Relaxed structures from a DFT study of cyclo[C(C)CHCHCHCH] adsorbed on Rh(211)

They can include metastable forms and reference structures, such as a clean host or a free molecule. Learned potentials proposed many of the starting structures, and made any amorphous part.

A slab (C6H4Rh72), relaxed in rev-vdW-DF2 with the first 36 atoms held:
82
Lattice="10.4379 0 0 -2.0876 10.227 0 0 0 25" pbc="T T F"
Rh 9.394 0.852 6
Rh 7.307 2.557 6
Rh 5.219 4.261 6
Rh 3.131 5.966 6
Rh 1.044 7.67 6
Rh -1.044 9.375 6
Rh 3.479 0 6.778
Rh 1.392 1.704 6.778
Rh -0.696 3.409 6.778
Rh 7.654 5.114 6.778
Rh 5.567 6.818 6.778
Rh 3.479 8.523 6.778
Rh 5.915 0.852 7.556
Rh 3.827 2.557 7.556
Rh 1.74 4.261 7.556
Rh -0.348 5.966 7.556
Rh 8.002 7.67 7.556
Rh 5.915 9.375 7.556
Rh 0 0 8.334
Rh 8.35 1.704 8.334
Rh 6.263 3.409 8.334
Rh 4.175 5.114 8.334
Rh 2.088 6.818 8.334
Rh 0 8.523 8.334
Rh 2.436 0.852 9.112
Rh 0.348 2.557 9.112
Rh 8.698 4.261 9.112
Rh 6.611 5.966 9.112
Rh 4.523 7.67 9.112
Rh 2.436 9.375 9.112
Rh 6.959 0 9.89
Rh 4.871 1.704 9.89
Rh 2.783 3.409 9.89
Rh 0.696 5.114 9.89
Rh -1.392 6.818 9.89
Rh 6.959 8.523 9.89
Rh 9.378 0.841 10.645
Rh 7.284 2.546 10.647
Rh 5.209 4.254 10.65
Rh 3.127 5.966 10.647
Rh 1.036 7.66 10.648
Rh -1.048 9.36 10.654
Rh 1.392 1.693 11.398
Rh 9.731 3.382 11.403
Rh 7.632 5.09 11.403
Rh 5.548 6.798 11.396
Rh 3.46 8.507 11.412
Rh 1.37 10.215 11.435
Rh 5.929 0.831 12.214
Rh 3.824 2.55 12.188
Rh 1.762 4.264 12.162
Rh -0.344 5.964 12.17
Rh 7.998 7.666 12.191
Rh 5.913 9.357 12.193
Rh 8.319 1.737 12.969
Rh 6.247 3.407 13.043
Rh 4.173 5.115 13.042
Rh 2.085 6.82 13.042
Rh 0.013 8.496 13.016
Rh 8.321 10.211 12.988
Rh 8.689 4.255 13.696
Rh 6.595 5.958 13.695
Rh 4.494 7.654 13.694
Rh 2.432 9.376 13.72
Rh 0.323 2.619 13.768
Rh 2.399 0.82 13.875
Rh 4.831 1.666 14.429
Rh 2.792 3.424 14.432
Rh 0.671 5.091 14.415
Rh 9.036 6.745 14.404
Rh 7.051 0.035 14.525
Rh 6.942 8.423 14.505
C 0.549 0.899 14.7
C 10.006 0.245 15.521
C 8.648 0.79 15.838
H 8.492 1.865 15.94
C 8.017 9.17 16.176
H -1.477 8.673 16.402
C 5.838 9.995 16.545
C 6.713 8.832 16.676
H 4.977 10.165 17.194
H 6.492 7.97 17.303

A slab (C6H4Rh72), relaxed in rev-vdW-DF2 with the first 36 atoms held:
82
Lattice="10.4379 0 0 -2.0876 10.227 0 0 0 25" pbc="T T F"
Rh 9.394 0.852 6
Rh 7.307 2.557 6
Rh 5.219 4.261 6
Rh 3.131 5.966 6
Rh 1.044 7.67 6
Rh -1.044 9.375 6
Rh 3.479 0 6.778
Rh 1.392 1.704 6.778
Rh -0.696 3.409 6.778
Rh 7.654 5.114 6.778
Rh 5.567 6.818 6.778
Rh 3.479 8.523 6.778
Rh 5.915 0.852 7.556
Rh 3.827 2.557 7.556
Rh 1.74 4.261 7.556
Rh -0.348 5.966 7.556
Rh 8.002 7.67 7.556
Rh 5.915 9.375 7.556
Rh 0 0 8.334
Rh 8.35 1.704 8.334
Rh 6.263 3.409 8.334
Rh 4.175 5.114 8.334
Rh 2.088 6.818 8.334
Rh 0 8.523 8.334
Rh 2.436 0.852 9.112
Rh 0.348 2.557 9.112
Rh 8.698 4.261 9.112
Rh 6.611 5.966 9.112
Rh 4.523 7.67 9.112
Rh 2.436 9.375 9.112
Rh 6.959 0 9.89
Rh 4.871 1.704 9.89
Rh 2.783 3.409 9.89
Rh 0.696 5.114 9.89
Rh -1.392 6.818 9.89
Rh 6.959 8.523 9.89
Rh 7.298 2.544 10.645
Rh 5.218 4.258 10.643
Rh 3.124 5.962 10.648
Rh 9.388 0.834 10.67
Rh 1.026 7.657 10.678
Rh -1.049 9.354 10.672
Rh 1.386 1.696 11.381
Rh 9.733 3.379 11.413
Rh 7.64 5.088 11.405
Rh 5.551 6.795 11.391
Rh 3.461 8.5 11.395
Rh 1.362 10.192 11.405
Rh 5.911 0.849 12.168
Rh 3.834 2.587 12.154
Rh 1.74 4.261 12.172
Rh -0.353 5.974 12.194
Rh 8.001 7.667 12.185
Rh 5.924 9.356 12.196
Rh 8.32 1.702 13.016
Rh 6.256 3.403 13.022
Rh 4.163 5.121 13.037
Rh 2.081 6.826 13.045
Rh 8.354 10.203 13.051
Rh -0.008 8.504 13.307
Rh 2.548 0.904 13.719
Rh 8.68 4.204 13.708
Rh 6.563 5.913 13.684
Rh 4.51 7.648 13.697
Rh 2.459 9.362 13.701
Rh 0.318 2.593 13.821
Rh 4.892 1.691 14.42
Rh 2.811 3.451 14.428
Rh 0.667 5.074 14.418
Rh 4.827 10.193 14.406
Rh 8.929 6.654 14.451
Rh 6.864 8.444 14.497
C 0.839 0.929 14.689
C -1.532 9.954 15.385
C -0.492 8.883 15.451
H 0.516 9.188 15.766
C 7.719 9.511 16.11
C -1.123 7.752 16.166
C 7.952 8.149 16.511
H 6.991 10.198 16.544
H -0.537 7.101 16.823
H 7.331 7.599 17.216

A slab (C6H4Rh72), relaxed in rev-vdW-DF2 with the first 36 atoms held:
82
Lattice="10.4379 0 0 -2.0876 10.227 0 0 0 25" pbc="T T F"
Rh 9.394 0.852 6
Rh 7.307 2.557 6
Rh 5.219 4.261 6
Rh 3.131 5.966 6
Rh 1.044 7.67 6
Rh -1.044 9.375 6
Rh 3.479 0 6.778
Rh 1.392 1.704 6.778
Rh -0.696 3.409 6.778
Rh 7.654 5.114 6.778
Rh 5.567 6.818 6.778
Rh 3.479 8.523 6.778
Rh 5.915 0.852 7.556
Rh 3.827 2.557 7.556
Rh 1.74 4.261 7.556
Rh -0.348 5.966 7.556
Rh 8.002 7.67 7.556
Rh 5.915 9.375 7.556
Rh 0 0 8.334
Rh 8.35 1.704 8.334
Rh 6.263 3.409 8.334
Rh 4.175 5.114 8.334
Rh 2.088 6.818 8.334
Rh 0 8.523 8.334
Rh 2.436 0.852 9.112
Rh 0.348 2.557 9.112
Rh 8.698 4.261 9.112
Rh 6.611 5.966 9.112
Rh 4.523 7.67 9.112
Rh 2.436 9.375 9.112
Rh 6.959 0 9.89
Rh 4.871 1.704 9.89
Rh 2.783 3.409 9.89
Rh 0.696 5.114 9.89
Rh -1.392 6.818 9.89
Rh 6.959 8.523 9.89
Rh 9.391 0.83 10.643
Rh 5.197 4.253 10.643
Rh 3.119 5.954 10.649
Rh 1.045 7.671 10.633
Rh -1.053 9.36 10.649
Rh 7.293 2.541 10.662
Rh 1.378 1.682 11.401
Rh 9.722 3.388 11.407
Rh 7.638 5.089 11.407
Rh 5.548 6.8 11.401
Rh 3.462 8.502 11.401
Rh 1.376 10.205 11.401
Rh 5.895 0.828 12.196
Rh 3.854 2.545 12.199
Rh 1.747 4.26 12.175
Rh -0.34 5.976 12.161
Rh 8.001 7.676 12.174
Rh 5.899 9.398 12.199
Rh 10.432 0.011 13.028
Rh 4.188 5.11 13.027
Rh 2.085 6.805 13.024
Rh -0.012 8.518 13.023
Rh 8.361 1.696 13.101
Rh 6.25 3.418 13.103
Rh 2.422 0.838 13.698
Rh 0.385 2.55 13.71
Rh 6.597 6 13.71
Rh 4.512 7.654 13.698
Rh 2.387 9.315 13.69
Rh 8.733 4.303 13.816
Rh 2.747 3.38 14.407
Rh 0.686 5.085 14.412
Rh 9.02 6.803 14.412
Rh 6.939 8.479 14.406
Rh 4.782 1.629 14.51
C 7.589 2.907 14.541
Rh 4.82 10.124 14.508
C 7.055 2.247 15.685
C 7.546 0.961 16.195
C 5.695 2.456 16.203
H 8.6 0.743 16.377
H 5.264 3.439 16.396
C 6.397 0.266 16.701
C 5.262 1.184 16.705
H 4.349 1.004 17.272
H 4.33 9.563 17.266

A slab (C6H4Rh72), relaxed in rev-vdW-DF2 with the first 36 atoms held:
82
Lattice="10.4379 0 0 -2.0876 10.227 0 0 0 25" pbc="T T F"
Rh 9.394 0.852 6
Rh 7.307 2.557 6
Rh 5.219 4.261 6
Rh 3.131 5.966 6
Rh 1.044 7.67 6
Rh -1.044 9.375 6
Rh 3.479 0 6.778
Rh 1.392 1.704 6.778
Rh -0.696 3.409 6.778
Rh 7.654 5.114 6.778
Rh 5.567 6.818 6.778
Rh 3.479 8.523 6.778
Rh 5.915 0.852 7.556
Rh 3.827 2.557 7.556
Rh 1.74 4.261 7.556
Rh -0.348 5.966 7.556
Rh 8.002 7.67 7.556
Rh 5.915 9.375 7.556
Rh 0 0 8.334
Rh 8.35 1.704 8.334
Rh 6.263 3.409 8.334
Rh 4.175 5.114 8.334
Rh 2.088 6.818 8.334
Rh 0 8.523 8.334
Rh 2.436 0.852 9.112
Rh 0.348 2.557 9.112
Rh 8.698 4.261 9.112
Rh 6.611 5.966 9.112
Rh 4.523 7.67 9.112
Rh 2.436 9.375 9.112
Rh 6.959 0 9.89
Rh 4.871 1.704 9.89
Rh 2.783 3.409 9.89
Rh 0.696 5.114 9.89
Rh -1.392 6.818 9.89
Rh 6.959 8.523 9.89
Rh 9.383 0.843 10.647
Rh 1.039 7.66 10.632
Rh -1.055 9.374 10.634
Rh 7.299 2.548 10.657
Rh 5.212 4.249 10.661
Rh 3.118 5.949 10.654
Rh 1.388 1.676 11.438
Rh 9.73 3.379 11.405
Rh 7.639 5.088 11.401
Rh 5.55 6.791 11.39
Rh 3.456 8.492 11.4
Rh 1.368 10.211 11.409
Rh 5.905 0.852 12.184
Rh 3.827 2.536 12.212
Rh 1.743 4.259 12.191
Rh -0.352 5.944 12.153
Rh 7.996 7.658 12.17
Rh 5.913 9.377 12.168
Rh 8.353 1.72 13.037
Rh 4.161 5.104 13.035
Rh -0.006 8.499 12.97
Rh 8.325 10.221 12.99
Rh 6.254 3.393 13.056
Rh 2.086 6.836 13.093
Rh 0.332 2.57 13.713
Rh 8.697 4.25 13.713
Rh 6.589 5.933 13.69
Rh 4.562 7.635 13.686
Rh 2.506 9.367 13.727
Rh 2.365 0.837 13.88
Rh 2.731 3.415 14.428
Rh -1.387 6.793 14.426
Rh 6.938 8.455 14.402
Rh 4.932 10.189 14.409
Rh 4.84 1.612 14.514
Rh 0.682 5.161 14.473
C 0.636 7.354 14.638
C 1.005 8.603 15.335
C 0.025 9.712 15.56
H -1.037 9.502 15.707
C 2.291 9.101 15.817
C 2.808 0.612 16.101
C 4.229 0.295 16.211
H 3.08 8.451 16.201
H 2.331 1.421 16.653
H 4.849 0.735 17

A slab (C6H4Rh72), relaxed in rev-vdW-DF2 with the first 36 atoms held:
82
Lattice="10.4379 0 0 -2.0876 10.227 0 0 0 25" pbc="T T F"
Rh 9.394 0.852 6
Rh 7.307 2.557 6
Rh 5.219 4.261 6
Rh 3.131 5.966 6
Rh 1.044 7.67 6
Rh -1.044 9.375 6
Rh 3.479 0 6.778
Rh 1.392 1.704 6.778
Rh -0.696 3.409 6.778
Rh 7.654 5.114 6.778
Rh 5.567 6.818 6.778
Rh 3.479 8.523 6.778
Rh 5.915 0.852 7.556
Rh 3.827 2.557 7.556
Rh 1.74 4.261 7.556
Rh -0.348 5.966 7.556
Rh 8.002 7.67 7.556
Rh 5.915 9.375 7.556
Rh 0 0 8.334
Rh 8.35 1.704 8.334
Rh 6.263 3.409 8.334
Rh 4.175 5.114 8.334
Rh 2.088 6.818 8.334
Rh 0 8.523 8.334
Rh 2.436 0.852 9.112
Rh 0.348 2.557 9.112
Rh 8.698 4.261 9.112
Rh 6.611 5.966 9.112
Rh 4.523 7.67 9.112
Rh 2.436 9.375 9.112
Rh 6.959 0 9.89
Rh 4.871 1.704 9.89
Rh 2.783 3.409 9.89
Rh 0.696 5.114 9.89
Rh -1.392 6.818 9.89
Rh 6.959 8.523 9.89
Rh 9.387 0.84 10.647
Rh 3.121 5.947 10.64
Rh 1.032 7.665 10.64
Rh 7.299 2.548 10.656
Rh 5.214 4.243 10.661
Rh -1.041 9.358 10.669
Rh 1.382 1.671 11.435
Rh 9.728 3.383 11.404
Rh 7.642 5.09 11.399
Rh 5.548 6.787 11.384
Rh 3.462 8.499 11.379
Rh 1.366 10.207 11.424
Rh 5.91 0.858 12.175
Rh 3.815 2.533 12.216
Rh 1.731 4.264 12.193
Rh -0.348 5.955 12.163
Rh 7.984 7.656 12.175
Rh 5.912 9.375 12.162
Rh 8.356 1.717 13.043
Rh 4.151 5.082 13.027
Rh 2.135 6.817 12.953
Rh 8.316 10.219 12.991
Rh 6.256 3.38 13.053
Rh 0.039 8.478 13.12
Rh 0.324 2.583 13.705
Rh 8.684 4.236 13.704
Rh 6.533 5.912 13.683
Rh 4.545 7.635 13.674
Rh 2.53 9.362 13.689
Rh 2.334 0.86 13.894
Rh 2.707 3.438 14.432
Rh 8.927 6.746 14.437
Rh 6.909 8.448 14.402
Rh 4.924 10.189 14.405
Rh 4.823 1.6 14.498
Rh 0.723 5.316 14.508
C 0.323 7.295 14.892
C 0.747 8.593 15.369
C -0.153 9.754 15.604
C 2.103 9.055 15.719
H -1.226 9.623 15.757
C 4.119 0.252 16.134
C 2.708 0.63 16.085
H 2.834 8.363 16.144
H 2.293 1.47 16.642
H 4.784 0.644 16.912
